Relaxed structures: Si0.8125Ge0.1875/Si0.71875Ge0.28125 on Si0.75Ge0.25(001)

Each layer is strained to the substrate's lattice, and an alloy is one quasirandom cell.

A superlattice of the two layers (Ge20Si76), relaxed in r2SCAN:
96
Lattice="7.7584 0 0 0 7.7584 0 0 0 32.8222" pbc="T T T"
Si 0.032 0.003 0.658
Si 3.847 0.005 0.657
Si 3.894 3.876 0.655
Si 7.743 3.878 0.667
Si 1.941 0.007 2.047
Ge 1.943 3.872 2.05
Si 5.815 3.901 2.017
Ge 5.817 7.736 2.013
Si 1.942 1.915 3.432
Ge 5.816 1.965 3.421
Si 1.943 5.843 3.417
Si 5.815 5.796 3.406
Si 0.022 1.939 4.788
Si 3.857 1.938 4.8
Si 3.884 5.819 4.766
Si 7.753 5.818 4.752
Si 0.003 3.888 6.115
Si 3.877 3.888 6.133
Si 3.885 7.749 6.133
Si 7.753 7.749 6.116
Si 1.932 3.908 7.464
Si 5.827 3.88 7.481
Si 1.932 7.729 7.463
Si 5.827 7.757 7.481
Ge 1.914 1.943 8.83
Si 5.844 1.935 8.831
Si 1.914 5.816 8.829
Si 5.843 5.823 8.83
Ge 3.907 1.94 10.237
Si 7.733 1.938 10.229
Si 0.002 5.821 10.2
Ge 3.876 5.819 10.206
Si 3.904 3.89 11.613
Si 7.733 3.889 11.558
Si 0.021 7.75 11.566
Si 3.856 7.749 11.611
Si 5.834 3.911 12.949
Ge 1.925 3.882 12.958
Ge 5.827 7.725 12.954
Si 1.929 7.755 12.963
Si 1.929 1.918 14.333
Ge 5.829 1.967 14.344
Si 1.929 5.839 14.344
Si 5.829 5.792 14.355
Si 0.03 1.936 15.72
Si 3.848 1.961 15.687
Si 0.003 5.82 15.713
Si 3.876 5.796 15.679
Si 3.867 3.877 17.049
Si 0.005 0.001 17.072
Ge 3.875 0.001 17.063
Si 0.012 3.876 17.057
Si 5.842 0.026 18.428
Si 1.94 3.882 18.413
Si 5.818 3.853 18.388
Si 1.917 7.755 18.453
Si 5.822 1.949 19.784
Si 1.937 1.956 19.777
Si 1.935 5.802 19.781
Ge 5.824 5.81 19.78
Si 0.006 1.969 21.133
Si 3.873 1.966 21.128
Si 3.851 5.792 21.14
Si 0.028 5.789 21.155
Ge 0.04 0.004 22.513
Si 3.891 3.881 22.504
Si 7.747 3.876 22.512
Ge 3.84 7.756 22.504
Ge 1.94 3.88 23.906
Si 5.819 3.885 23.857
Ge 5.815 7.753 23.907
Si 1.945 7.757 23.957
Si 1.961 1.929 25.292
Ge 5.797 1.98 25.29
Si 1.937 5.829 25.315
Ge 5.822 5.778 25.315
Ge 0.031 1.946 26.694
Si 3.85 1.971 26.671
Si 0.026 5.812 26.7
Si 3.854 5.789 26.679
Ge 3.871 0.004 28.041
Si 0.015 3.9 28.073
Si 3.863 3.876 28.051
Si 0.007 7.737 28.064
Si 5.839 0.02 29.406
Si 1.942 3.881 29.426
Si 5.815 3.861 29.391
Si 1.919 7.756 29.44
Si 1.934 1.946 30.778
Si 5.824 1.939 30.766
Si 1.94 5.813 30.779
Ge 5.817 5.82 30.779
Si 3.88 1.939 32.121
Si 7.757 1.945 32.132
Si 0.029 5.815 32.149
Si 3.85 5.821 32.149
